Relaxed structures from a DFT study of the reaction AsH3(g) → AsH2* + H* (dissociative adsorption) at the two atoms of one dimer (bare Ge and bare Ge) on clean Ge0.875Sn0.125(001)-2×1, strained to the lattice of Ge (−1.9%)

They can include metastable forms and reference structures, such as a clean host or a free molecule. Learned potentials proposed many of the starting structures, and made any amorphous part.

A slab (Ge99H32Sn13), relaxed in r2SCAN+rVV10 with the first 64 atoms held:
144
Lattice="16.001 0 0 0 16.001 0 0 0 22.5" pbc="T T F"
H 14.001 0.708 6
H 14.001 3.292 6
H 14.001 4.708 6
H 14.001 7.292 6
H 2 0.843 6.119
H 6 0.843 6.119
H 10.001 0.843 6.119
H 2 3.157 6.119
H 6 3.157 6.119
H 10.001 3.157 6.119
H 2 4.844 6.119
H 6 4.844 6.119
H 10.001 4.844 6.119
H 2 7.157 6.119
H 6 7.157 6.119
H 10.001 7.157 6.119
H 2 8.844 6.119
H 6 8.844 6.119
H 10.001 8.844 6.119
H 14.001 8.844 6.119
H 2 11.157 6.119
H 6 11.157 6.119
H 10.001 11.157 6.119
H 14.001 11.157 6.119
H 2 12.844 6.119
H 6 12.844 6.119
H 10.001 12.844 6.119
H 14.001 12.844 6.119
H 2 15.158 6.119
H 6 15.158 6.119
H 10.001 15.158 6.119
H 14.001 15.158 6.119
Ge 2 2 7.136
Ge 6 2 7.136
Ge 10.001 2 7.136
Sn 14.001 2 7.136
Ge 2 6 7.136
Ge 6 6 7.136
Ge 10.001 6 7.136
Sn 14.001 6 7.136
Ge 2 10.001 7.136
Ge 6 10.001 7.136
Ge 10.001 10.001 7.136
Ge 14.001 10.001 7.136
Ge 2 14.001 7.136
Ge 6 14.001 7.136
Ge 10.001 14.001 7.136
Ge 14.001 14.001 7.136
Ge 0 2 8.596
Sn 4 2 8.596
Ge 8.001 2 8.596
Ge 12.001 2 8.596
Sn 0 6 8.596
Ge 4 6 8.596
Ge 8.001 6 8.596
Ge 12.001 6 8.596
Ge 0 10.001 8.596
Ge 4 10.001 8.596
Ge 8.001 10.001 8.596
Ge 12.001 10.001 8.596
Ge 0 14.001 8.596
Ge 4 14.001 8.596
Ge 8.001 14.001 8.596
Ge 12.001 14.001 8.596
Ge 8.015 0.005 10.025
Ge 12.047 0.003 10.032
Ge 15.941 -0.001 10.004
Ge 7.834 4.006 9.99
Ge 12.037 3.99 10.004
Ge 4.045 7.996 10.015
Ge 12.016 8.004 9.995
Ge 4.017 12.007 9.997
Ge 7.981 12.004 10.003
Ge 12.048 11.995 10.009
Ge 15.971 12 10.02
Ge 15.952 3.899 10.123
Ge 3.95 4.098 10.112
Ge 0.118 8.108 10.078
Sn 8.008 7.99 10.206
Sn 4.087 15.904 10.285
Ge 10.025 11.981 11.343
Ge 2.095 8.044 11.448
Ge 1.994 12.022 11.387
Ge 10.03 15.963 11.375
Ge 13.949 3.864 11.536
Ge 1.938 4.009 11.477
Sn 9.923 4 11.507
Ge 14.001 12.038 11.531
Ge 5.999 12.082 11.481
Ge 1.843 15.997 11.494
Ge 14.009 15.996 11.539
Ge 5.917 4.02 11.564
Ge 10.188 8.035 11.577
Sn 14.054 8.091 11.608
Ge 5.879 7.929 11.651
Ge 6.223 15.987 11.733
Ge 10.017 13.956 12.727
Ge 2.049 10.054 12.848
Ge 1.94 14 12.84
Ge 9.994 1.824 12.938
Ge 1.923 1.993 12.86
Ge 1.963 6.03 12.855
Ge 10.138 10.089 12.865
Ge 5.92 2.042 13.041
Ge 10.084 6.104 13.048
Ge 14.005 14.009 12.98
Ge 13.959 1.944 13.061
Ge 5.884 5.957 13.103
Ge 6.07 13.956 13.101
Sn 13.994 5.864 13.229
Sn 6.024 10.054 13.162
Ge 14.038 10.174 13.15
Ge 11.929 14.133 14.303
Ge 3.868 1.879 14.382
Ge 0.018 2.124 14.445
Ge 0.137 10.164 14.433
Ge 8.185 13.802 14.384
Ge 0.018 13.852 14.415
Ge 3.913 14.066 14.365
Ge 11.916 1.83 14.469
Ge 3.848 6.128 14.458
Ge 12.018 9.939 14.516
Ge 8.287 10.19 14.498
Ge 0.191 5.833 14.598
Ge 3.847 9.882 14.594
Sn 7.961 2.142 14.706
Sn 7.994 5.902 14.716
Ge 11.892 6.111 14.738
Ge 2.992 3.981 15.222
Ge 11.072 12.049 15.242
Ge 0.999 8.017 15.29
Ge 2.933 12.012 15.255
Ge 9.065 15.88 15.299
Ge 0.855 15.979 15.256
Ge 10.995 3.947 15.39
Ge 9.131 8.128 15.428
Ge 0.669 3.921 16.134
Ge 3.358 7.97 16.121
Ge 0.558 12.024 16.082
Ge 8.723 12.058 16.111
Ge 11.489 15.898 16.056
Ge 11.52 8.122 16.216
Sn 3.418 15.965 16.261
Ge 8.734 3.99 16.441

A slab (Ge99H32Sn13), relaxed in r2SCAN+rVV10 with the first 64 atoms held:
144
Lattice="16.001 0 0 0 16.001 0 0 0 22.5" pbc="T T F"
H 14.001 0.708 6
H 14.001 3.292 6
H 14.001 4.708 6
H 14.001 7.292 6
H 2 0.843 6.119
H 6 0.843 6.119
H 10.001 0.843 6.119
H 2 3.157 6.119
H 6 3.157 6.119
H 10.001 3.157 6.119
H 2 4.844 6.119
H 6 4.844 6.119
H 10.001 4.844 6.119
H 2 7.157 6.119
H 6 7.157 6.119
H 10.001 7.157 6.119
H 2 8.844 6.119
H 6 8.844 6.119
H 10.001 8.844 6.119
H 14.001 8.844 6.119
H 2 11.157 6.119
H 6 11.157 6.119
H 10.001 11.157 6.119
H 14.001 11.157 6.119
H 2 12.844 6.119
H 6 12.844 6.119
H 10.001 12.844 6.119
H 14.001 12.844 6.119
H 2 15.158 6.119
H 6 15.158 6.119
H 10.001 15.158 6.119
H 14.001 15.158 6.119
Ge 2 2 7.136
Ge 6 2 7.136
Ge 10.001 2 7.136
Sn 14.001 2 7.136
Ge 2 6 7.136
Ge 6 6 7.136
Ge 10.001 6 7.136
Sn 14.001 6 7.136
Ge 2 10.001 7.136
Ge 6 10.001 7.136
Ge 10.001 10.001 7.136
Ge 14.001 10.001 7.136
Ge 2 14.001 7.136
Ge 6 14.001 7.136
Ge 10.001 14.001 7.136
Ge 14.001 14.001 7.136
Ge 0 2 8.596
Sn 4 2 8.596
Ge 8.001 2 8.596
Ge 12.001 2 8.596
Sn 0 6 8.596
Ge 4 6 8.596
Ge 8.001 6 8.596
Ge 12.001 6 8.596
Ge 0 10.001 8.596
Ge 4 10.001 8.596
Ge 8.001 10.001 8.596
Ge 12.001 10.001 8.596
Ge 0 14.001 8.596
Ge 4 14.001 8.596
Ge 8.001 14.001 8.596
Ge 12.001 14.001 8.596
Ge 7.973 0.006 10.035
Ge 12.009 0.002 10.021
Ge 7.912 4.004 10.001
Ge 12.123 3.992 9.998
Ge 3.986 7.996 10.001
Ge 11.951 8.006 9.978
Ge 4.047 12.006 10.001
Ge 7.998 12.006 9.99
Ge 12.054 11.998 10.032
Ge 15.991 12.001 10.014
Ge 15.909 15.998 10.02
Ge 0.022 3.897 10.114
Ge 4.037 4.097 10.118
Ge 0.047 8.107 10.081
Sn 7.927 7.991 10.201
Sn 4.005 15.9 10.295
Ge 2.028 8.019 11.425
Ge 2.024 11.989 11.373
Ge 10.013 11.987 11.364
Ge 9.999 15.977 11.373
Ge 14.039 3.876 11.537
Ge 2.021 3.998 11.457
Sn 10.04 4.013 11.502
Ge 10.109 8.022 11.544
Ge 14.036 12.039 11.54
Ge 6.041 12.081 11.483
Ge 13.953 15.998 11.537
Ge 6.012 4.027 11.587
Sn 13.961 8.11 11.598
Ge 1.776 15.964 11.561
Ge 5.794 7.933 11.653
Ge 6.145 15.994 11.721
Ge 10.002 13.977 12.738
Ge 1.957 6.014 12.825
Ge 2.016 10.013 12.817
Ge 10.097 10.057 12.846
Ge 10.025 1.844 12.931
Ge 1.958 2.014 12.873
Ge 1.951 13.918 12.881
Ge 10.064 6.116 13.039
Ge 13.994 14.02 12.986
Ge 5.966 2.041 13.063
Ge 13.991 1.951 13.054
Ge 5.899 5.973 13.116
Ge 6.071 13.966 13.099
Sn 14.003 5.887 13.217
Sn 5.999 10.056 13.164
Ge 14.017 10.178 13.162
Ge 11.911 13.913 14.307
Ge 3.908 2.213 14.394
Ge 3.834 5.883 14.428
Ge 0.122 9.93 14.406
Ge 3.936 13.775 14.393
Ge 8.163 14.075 14.417
Ge 0.041 1.908 14.461
Ge 11.968 2.126 14.489
Ge 8.255 9.91 14.522
Ge 11.949 10.211 14.479
Ge 15.99 14.137 14.46
Ge 0.198 6.132 14.559
Ge 3.798 10.181 14.559
Sn 8.023 1.79 14.683
Ge 11.885 5.887 14.72
Sn 8.007 6.274 14.712
Ge 11.047 0.002 15.245
Ge 9.148 12.033 15.236
Ge 1.048 3.975 15.305
Ge 2.96 8.02 15.261
Ge 0.952 12.069 15.267
Ge 11.073 8.083 15.404
Sn 2.96 15.994 15.375
Ge 9.102 4.013 15.493
Ge 0.34 0.015 16.103
Ge 3.438 4.021 16.057
Ge 0.605 8.076 16.091
Ge 3.321 12.052 16.133
Ge 11.502 12.123 16.063
Ge 11.468 3.929 16.198
Ge 8.719 15.728 16.247
Ge 8.743 8.275 16.348

A slab (Ge99H32Sn13), relaxed in r2SCAN+rVV10 with the first 64 atoms held:
144
Lattice="16.001 0 0 0 16.001 0 0 0 25" pbc="T T F"
H 14.001 0.708 6
H 14.001 3.292 6
H 14.001 4.708 6
H 14.001 7.292 6
H 2 0.843 6.119
H 6 0.843 6.119
H 10.001 0.843 6.119
H 2 3.157 6.119
H 6 3.157 6.119
H 10.001 3.157 6.119
H 2 4.844 6.119
H 6 4.844 6.119
H 10.001 4.844 6.119
H 2 7.157 6.119
H 6 7.157 6.119
H 10.001 7.157 6.119
H 2 8.844 6.119
H 6 8.844 6.119
H 10.001 8.844 6.119
H 14.001 8.844 6.119
H 2 11.157 6.119
H 6 11.157 6.119
H 10.001 11.157 6.119
H 14.001 11.157 6.119
H 2 12.844 6.119
H 6 12.844 6.119
H 10.001 12.844 6.119
H 14.001 12.844 6.119
H 2 15.158 6.119
H 6 15.158 6.119
H 10.001 15.158 6.119
H 14.001 15.158 6.119
Ge 2 2 7.136
Ge 6 2 7.136
Ge 10.001 2 7.136
Sn 14.001 2 7.136
Ge 2 6 7.136
Ge 6 6 7.136
Ge 10.001 6 7.136
Sn 14.001 6 7.136
Ge 2 10.001 7.136
Ge 6 10.001 7.136
Ge 10.001 10.001 7.136
Ge 14.001 10.001 7.136
Ge 2 14.001 7.136
Ge 6 14.001 7.136
Ge 10.001 14.001 7.136
Ge 14.001 14.001 7.136
Ge 0 2 8.596
Sn 4 2 8.596
Ge 8.001 2 8.596
Ge 12.001 2 8.596
Sn 0 6 8.596
Ge 4 6 8.596
Ge 8.001 6 8.596
Ge 12.001 6 8.596
Ge 0 10.001 8.596
Ge 4 10.001 8.596
Ge 8.001 10.001 8.596
Ge 12.001 10.001 8.596
Ge 0 14.001 8.596
Ge 4 14.001 8.596
Ge 8.001 14.001 8.596
Ge 12.001 14.001 8.596
Ge 8.015 0.005 10.026
Ge 12.047 0.003 10.032
Ge 15.942 0 10.003
Ge 7.836 4.006 9.99
Ge 12.037 3.99 10.005
Ge 4.046 7.996 10.015
Ge 12.017 8.004 9.995
Ge 4.017 12.007 9.998
Ge 7.982 12.003 10.003
Ge 12.049 11.995 10.008
Ge 15.972 12 10.02
Ge 15.952 3.899 10.123
Ge 3.951 4.099 10.112
Ge 0.119 8.108 10.078
Sn 8.009 7.99 10.205
Sn 4.087 15.904 10.285
Ge 10.026 11.978 11.342
Ge 2.096 8.047 11.448
Ge 1.994 12.025 11.387
Ge 10.031 15.959 11.374
Ge 13.95 3.864 11.537
Ge 1.939 4.012 11.476
Sn 9.923 3.994 11.51
Ge 14.002 12.037 11.532
Ge 6 12.084 11.48
Ge 1.844 15.999 11.494
Ge 14.01 15.996 11.539
Ge 5.918 4.021 11.564
Ge 10.188 8.035 11.576
Sn 14.054 8.091 11.608
Ge 5.88 7.931 11.65
Ge 6.223 15.988 11.733
Ge 10.019 13.952 12.725
Ge 2.049 10.058 12.847
Ge 1.942 14.003 12.842
Ge 9.991 1.817 12.942
Ge 1.922 1.996 12.857
Ge 1.962 6.033 12.853
Ge 10.139 10.087 12.866
Ge 5.919 2.043 13.042
Ge 10.082 6.103 13.044
Ge 14.006 14.009 12.98
Ge 13.959 1.944 13.06
Ge 5.883 5.958 13.102
Ge 6.07 13.958 13.101
Sn 13.992 5.865 13.229
Sn 6.024 10.057 13.161
Ge 14.037 10.173 13.151
Ge 11.93 14.133 14.301
Ge 3.866 1.876 14.381
Ge 0.019 2.12 14.443
Ge 0.137 10.162 14.431
Ge 0.017 13.849 14.417
Ge 8.188 13.81 14.379
Ge 3.914 14.063 14.365
Ge 11.916 1.828 14.469
Ge 3.847 6.127 14.456
Ge 12.016 9.94 14.519
Ge 8.286 10.201 14.499
Ge 0.19 5.832 14.598
Ge 3.848 9.88 14.593
Sn 7.955 2.149 14.712
Sn 7.993 5.909 14.712
Ge 11.889 6.114 14.736
Ge 2.99 3.98 15.217
Ge 11.074 12.051 15.245
Ge 1.001 8.015 15.287
Ge 2.935 12.009 15.258
Ge 9.066 15.891 15.296
Ge 0.854 15.975 15.256
Ge 10.997 3.947 15.385
Ge 9.127 8.137 15.426
Ge 0.669 3.918 16.131
Ge 3.359 7.968 16.118
Ge 0.559 12.021 16.083
Ge 8.724 12.069 16.109
Ge 11.487 15.897 16.055
Ge 11.514 8.122 16.216
Sn 3.416 15.962 16.261
Ge 8.737 4 16.439

A slab (AsGe99H35Sn13), relaxed in r2SCAN+rVV10 with the first 64 atoms held:
148
Lattice="16.001 0 0 0 16.001 0 0 0 25" pbc="T T F"
H 14.001 0.708 6
H 14.001 3.292 6
H 14.001 4.708 6
H 14.001 7.292 6
H 2 0.843 6.119
H 6 0.843 6.119
H 10.001 0.843 6.119
H 2 3.157 6.119
H 6 3.157 6.119
H 10.001 3.157 6.119
H 2 4.844 6.119
H 6 4.844 6.119
H 10.001 4.844 6.119
H 2 7.157 6.119
H 6 7.157 6.119
H 10.001 7.157 6.119
H 2 8.844 6.119
H 6 8.844 6.119
H 10.001 8.844 6.119
H 14.001 8.844 6.119
H 2 11.157 6.119
H 6 11.157 6.119
H 10.001 11.157 6.119
H 14.001 11.157 6.119
H 2 12.844 6.119
H 6 12.844 6.119
H 10.001 12.844 6.119
H 14.001 12.844 6.119
H 2 15.158 6.119
H 6 15.158 6.119
H 10.001 15.158 6.119
H 14.001 15.158 6.119
Ge 2 2 7.136
Ge 6 2 7.136
Ge 10.001 2 7.136
Sn 14.001 2 7.136
Ge 2 6 7.136
Ge 6 6 7.136
Ge 10.001 6 7.136
Sn 14.001 6 7.136
Ge 2 10.001 7.136
Ge 6 10.001 7.136
Ge 10.001 10.001 7.136
Ge 14.001 10.001 7.136
Ge 2 14.001 7.136
Ge 6 14.001 7.136
Ge 10.001 14.001 7.136
Ge 14.001 14.001 7.136
Ge 0 2 8.596
Sn 4 2 8.596
Ge 8.001 2 8.596
Ge 12.001 2 8.596
Sn 0 6 8.596
Ge 4 6 8.596
Ge 8.001 6 8.596
Ge 12.001 6 8.596
Ge 0 10.001 8.596
Ge 4 10.001 8.596
Ge 8.001 10.001 8.596
Ge 12.001 10.001 8.596
Ge 0 14.001 8.596
Ge 4 14.001 8.596
Ge 8.001 14.001 8.596
Ge 12.001 14.001 8.596
Ge 8.014 0.006 10.025
Ge 12.041 0.002 10.034
Ge 15.942 0 10.004
Ge 7.84 4.006 9.991
Ge 12.036 3.989 10.005
Ge 4.042 7.998 10.018
Ge 12.004 8.005 9.998
Ge 4.022 12.007 9.998
Ge 7.985 12.004 10
Ge 12.049 11.996 10.007
Ge 15.974 12.001 10.019
Ge 15.954 3.899 10.123
Ge 3.955 4.098 10.113
Ge 0.112 8.108 10.079
Sn 7.996 7.986 10.199
Sn 4.089 15.904 10.286
Ge 10.027 11.973 11.339
Ge 2.09 8.043 11.448
Ge 1.998 12.021 11.384
Ge 10.023 15.952 11.38
Ge 13.95 3.868 11.536
Ge 1.941 4.008 11.476
Sn 9.927 3.992 11.514
Ge 14.006 12.04 11.528
Ge 6.006 12.084 11.48
Ge 1.844 15.994 11.496
Ge 14.008 15.999 11.537
Ge 5.923 4.023 11.566
Ge 10.165 8.025 11.572
Sn 14.046 8.096 11.607
Ge 5.877 7.935 11.656
Ge 6.226 15.988 11.735
Ge 10.03 13.946 12.722
Ge 2.051 10.055 12.847
Ge 10.134 10.071 12.844
Ge 1.951 13.996 12.841
Ge 9.995 1.816 12.941
Ge 1.926 1.991 12.86
Ge 1.964 6.028 12.855
Ge 5.929 2.044 13.044
Ge 10.081 6.097 13.048
Ge 14.008 14.012 12.977
Ge 13.96 1.948 13.059
Ge 5.892 5.961 13.105
Ge 14.034 10.179 13.149
Ge 6.095 13.956 13.104
Sn 13.99 5.87 13.229
Sn 6.047 10.062 13.167
Ge 11.92 14.145 14.273
Ge 3.873 1.886 14.38
Ge 0.019 2.128 14.445
Ge 0.134 10.166 14.428
Ge 8.213 13.791 14.392
Ge 0.024 13.863 14.411
Ge 3.928 14.073 14.362
Ge 11.918 1.85 14.471
Ge 3.853 6.131 14.456
Ge 11.977 9.973 14.457
Ge 8.31 10.228 14.505
Ge 0.19 5.838 14.595
Ge 3.856 9.883 14.585
Sn 7.967 2.148 14.716
Sn 8 5.919 14.723
Ge 11.891 6.138 14.741
Ge 2.994 3.987 15.221
Ge 1.004 8.021 15.284
Ge 2.959 12.018 15.261
Ge 9.079 15.885 15.289
Ge 0.861 15.989 15.257
Ge 10.994 3.97 15.389
Ge 9.136 8.154 15.418
Ge 11.191 12.09 15.425
Ge 11.499 15.904 16.028
Ge 0.671 3.927 16.132
Ge 3.361 7.976 16.114
Ge 0.581 12.03 16.061
Ge 11.52 8.168 16.185
Ge 8.735 12.072 16.161
Sn 3.424 15.971 16.257
Ge 8.736 4.003 16.445
H 14.112 12.192 17.252
As 12.618 12.174 17.505
H 12.532 11.005 18.443
H 12.494 13.303 18.488

A slab (AsGe99H35Sn13), relaxed in r2SCAN+rVV10 with the first 64 atoms held:
148
Lattice="16.001 0 0 0 16.001 0 0 0 25" pbc="T T F"
H 14.001 0.708 6
H 14.001 3.292 6
H 14.001 4.708 6
H 14.001 7.292 6
H 2 0.843 6.119
H 6 0.843 6.119
H 10.001 0.843 6.119
H 2 3.157 6.119
H 6 3.157 6.119
H 10.001 3.157 6.119
H 2 4.844 6.119
H 6 4.844 6.119
H 10.001 4.844 6.119
H 2 7.157 6.119
H 6 7.157 6.119
H 10.001 7.157 6.119
H 2 8.844 6.119
H 6 8.844 6.119
H 10.001 8.844 6.119
H 14.001 8.844 6.119
H 2 11.157 6.119
H 6 11.157 6.119
H 10.001 11.157 6.119
H 14.001 11.157 6.119
H 2 12.844 6.119
H 6 12.844 6.119
H 10.001 12.844 6.119
H 14.001 12.844 6.119
H 2 15.158 6.119
H 6 15.158 6.119
H 10.001 15.158 6.119
H 14.001 15.158 6.119
Ge 2 2 7.136
Ge 6 2 7.136
Ge 10.001 2 7.136
Sn 14.001 2 7.136
Ge 2 6 7.136
Ge 6 6 7.136
Ge 10.001 6 7.136
Sn 14.001 6 7.136
Ge 2 10.001 7.136
Ge 6 10.001 7.136
Ge 10.001 10.001 7.136
Ge 14.001 10.001 7.136
Ge 2 14.001 7.136
Ge 6 14.001 7.136
Ge 10.001 14.001 7.136
Ge 14.001 14.001 7.136
Ge 0 2 8.596
Sn 4 2 8.596
Ge 8.001 2 8.596
Ge 12.001 2 8.596
Sn 0 6 8.596
Ge 4 6 8.596
Ge 8.001 6 8.596
Ge 12.001 6 8.596
Ge 0 10.001 8.596
Ge 4 10.001 8.596
Ge 8.001 10.001 8.596
Ge 12.001 10.001 8.596
Ge 0 14.001 8.596
Ge 4 14.001 8.596
Ge 8.001 14.001 8.596
Ge 12.001 14.001 8.596
Ge 8.016 0.005 10.027
Ge 12.045 0.003 10.032
Ge 15.938 0 10.004
Ge 7.841 4.006 9.993
Ge 12.042 3.983 10
Ge 4.041 7.998 10.014
Ge 12.009 8.006 9.992
Ge 4.016 12.008 9.997
Ge 7.986 12.003 10.005
Ge 12.048 11.995 10.008
Ge 15.967 11.999 10.023
Ge 15.951 3.901 10.125
Ge 3.952 4.099 10.113
Ge 0.112 8.108 10.079
Sn 8.006 7.99 10.205
Sn 4.085 15.906 10.285
Ge 10.031 11.96 11.349
Ge 2.09 8.044 11.447
Ge 1.992 12.024 11.387
Ge 10.032 15.944 11.378
Ge 13.948 3.873 11.54
Ge 1.939 4.011 11.477
Sn 9.938 3.956 11.503
Ge 13.996 12.035 11.538
Ge 5.999 12.092 11.478
Ge 1.84 15.998 11.493
Ge 14.005 15.998 11.542
Ge 5.92 4.032 11.563
Ge 5.874 7.936 11.645
Ge 10.186 8.013 11.575
Sn 14.045 8.096 11.608
Ge 6.221 15.997 11.732
Ge 10.018 13.937 12.727
Ge 2.036 10.054 12.846
Ge 1.935 14.002 12.841
Ge 1.918 1.993 12.859
Ge 1.957 6.032 12.856
Ge 10.127 10.067 12.865
Ge 9.985 1.79 12.959
Ge 5.917 2.054 13.04
Ge 10.091 6.059 13.01
Ge 13.996 14.01 12.982
Ge 13.95 1.949 13.06
Ge 5.883 5.97 13.102
Ge 6.066 13.968 13.099
Sn 13.967 5.875 13.236
Sn 6.014 10.065 13.155
Ge 14.011 10.171 13.163
Ge 11.923 14.139 14.311
Ge 3.864 1.887 14.378
Ge 0.011 2.125 14.443
Ge 0.124 10.167 14.433
Ge 0.011 13.857 14.415
Ge 8.185 13.859 14.373
Ge 3.91 14.075 14.364
Ge 11.913 1.835 14.482
Ge 3.848 6.134 14.457
Ge 11.986 9.928 14.535
Ge 8.286 10.246 14.469
Ge 0.178 5.837 14.593
Sn 8.042 5.972 14.635
Ge 3.839 9.894 14.587
Sn 7.938 2.192 14.727
Ge 11.858 6.137 14.741
Ge 2.984 3.989 15.217
Ge 11.06 12.057 15.24
Ge 0.986 8.019 15.297
Ge 2.925 12.023 15.257
Ge 9.061 15.939 15.298
Ge 0.848 15.984 15.258
Ge 10.983 3.96 15.369
Ge 9.015 8.22 15.609
Ge 0.662 3.926 16.128
Ge 3.351 7.979 16.109
Ge 0.552 12.029 16.08
Ge 8.71 12.104 16.081
Ge 11.483 15.905 16.063
Ge 11.495 8.129 16.266
Sn 3.412 15.975 16.258
Ge 8.725 4.073 16.411
H 6.2 8.561 17.525
As 7.685 8.444 17.745
H 7.7 7.279 18.693
H 7.894 9.568 18.72

A slab (AsGe99H35Sn13), relaxed in r2SCAN+rVV10 with the first 64 atoms held:
148
Lattice="16.001 0 0 0 16.001 0 0 0 25" pbc="T T F"
H 14.001 0.708 6
H 14.001 3.292 6
H 14.001 4.708 6
H 14.001 7.292 6
H 2 0.843 6.119
H 6 0.843 6.119
H 10.001 0.843 6.119
H 2 3.157 6.119
H 6 3.157 6.119
H 10.001 3.157 6.119
H 2 4.844 6.119
H 6 4.844 6.119
H 10.001 4.844 6.119
H 2 7.157 6.119
H 6 7.157 6.119
H 10.001 7.157 6.119
H 2 8.844 6.119
H 6 8.844 6.119
H 10.001 8.844 6.119
H 14.001 8.844 6.119
H 2 11.157 6.119
H 6 11.157 6.119
H 10.001 11.157 6.119
H 14.001 11.157 6.119
H 2 12.844 6.119
H 6 12.844 6.119
H 10.001 12.844 6.119
H 14.001 12.844 6.119
H 2 15.158 6.119
H 6 15.158 6.119
H 10.001 15.158 6.119
H 14.001 15.158 6.119
Ge 2 2 7.136
Ge 6 2 7.136
Ge 10.001 2 7.136
Sn 14.001 2 7.136
Ge 2 6 7.136
Ge 6 6 7.136
Ge 10.001 6 7.136
Sn 14.001 6 7.136
Ge 2 10.001 7.136
Ge 6 10.001 7.136
Ge 10.001 10.001 7.136
Ge 14.001 10.001 7.136
Ge 2 14.001 7.136
Ge 6 14.001 7.136
Ge 10.001 14.001 7.136
Ge 14.001 14.001 7.136
Ge 0 2 8.596
Sn 4 2 8.596
Ge 8.001 2 8.596
Ge 12.001 2 8.596
Sn 0 6 8.596
Ge 4 6 8.596
Ge 8.001 6 8.596
Ge 12.001 6 8.596
Ge 0 10.001 8.596
Ge 4 10.001 8.596
Ge 8.001 10.001 8.596
Ge 12.001 10.001 8.596
Ge 0 14.001 8.596
Ge 4 14.001 8.596
Ge 8.001 14.001 8.596
Ge 12.001 14.001 8.596
Ge 8.017 0.005 10.027
Ge 12.046 0.003 10.032
Ge 15.939 0 10.004
Ge 7.841 4.006 9.993
Ge 12.041 3.983 10.001
Ge 4.042 7.998 10.013
Ge 12.01 8.006 9.992
Ge 4.016 12.008 9.997
Ge 7.987 12.003 10.005
Ge 12.049 11.995 10.008
Ge 15.968 12 10.022
Ge 15.951 3.9 10.124
Ge 3.952 4.1 10.112
Ge 0.113 8.109 10.079
Sn 8.008 7.989 10.204
Sn 4.086 15.906 10.285
Ge 10.033 11.958 11.348
Ge 2.092 8.048 11.446
Ge 1.992 12.028 11.386
Ge 10.033 15.942 11.378
Ge 1.842 0 11.492
Ge 13.948 3.872 11.54
Ge 1.939 4.014 11.476
Sn 9.936 3.954 11.505
Ge 13.997 12.035 11.537
Ge 6 12.092 11.478
Ge 14.007 15.998 11.541
Ge 5.92 4.032 11.563
Ge 5.875 7.936 11.645
Ge 10.186 8.011 11.575
Sn 14.046 8.096 11.606
Ge 6.223 15.997 11.732
Ge 10.02 13.935 12.728
Ge 2.039 10.059 12.846
Ge 1.937 14.006 12.841
Ge 1.919 1.997 12.858
Ge 1.958 6.036 12.855
Ge 10.13 10.065 12.864
Ge 9.987 1.787 12.961
Ge 5.919 2.054 13.039
Ge 10.089 6.057 13.012
Ge 13.997 14.01 12.981
Ge 13.952 1.949 13.059
Ge 5.884 5.97 13.103
Ge 6.068 13.967 13.098
Sn 13.968 5.875 13.233
Sn 6.017 10.064 13.156
Ge 14.014 10.171 13.161
Ge 11.925 14.14 14.312
Ge 3.866 1.883 14.378
Ge 0.013 2.122 14.441
Ge 0.126 10.165 14.431
Ge 0.012 13.854 14.414
Ge 8.186 13.86 14.374
Ge 3.911 14.069 14.363
Ge 11.916 1.837 14.482
Ge 3.848 6.13 14.456
Ge 11.988 9.93 14.532
Ge 8.29 10.25 14.466
Ge 0.178 5.834 14.592
Sn 8.04 5.974 14.64
Ge 3.842 9.889 14.59
Sn 7.937 2.196 14.729
Ge 11.861 6.139 14.739
Ge 2.986 3.984 15.216
Ge 11.065 12.058 15.242
Ge 0.988 8.016 15.294
Ge 2.927 12.017 15.256
Ge 9.063 15.943 15.294
Ge 0.849 15.98 15.256
Ge 10.986 3.963 15.369
Ge 9.017 8.223 15.606
Ge 0.663 3.923 16.126
Ge 3.352 7.973 16.11
Ge 0.553 12.026 16.079
Ge 8.713 12.104 16.082
Ge 11.484 15.908 16.062
Ge 11.497 8.13 16.262
Sn 3.413 15.969 16.257
Ge 8.729 4.074 16.413
H 6.268 8.737 17.603
As 7.739 8.472 17.771
H 7.667 7.259 18.655
H 8.075 9.513 18.801
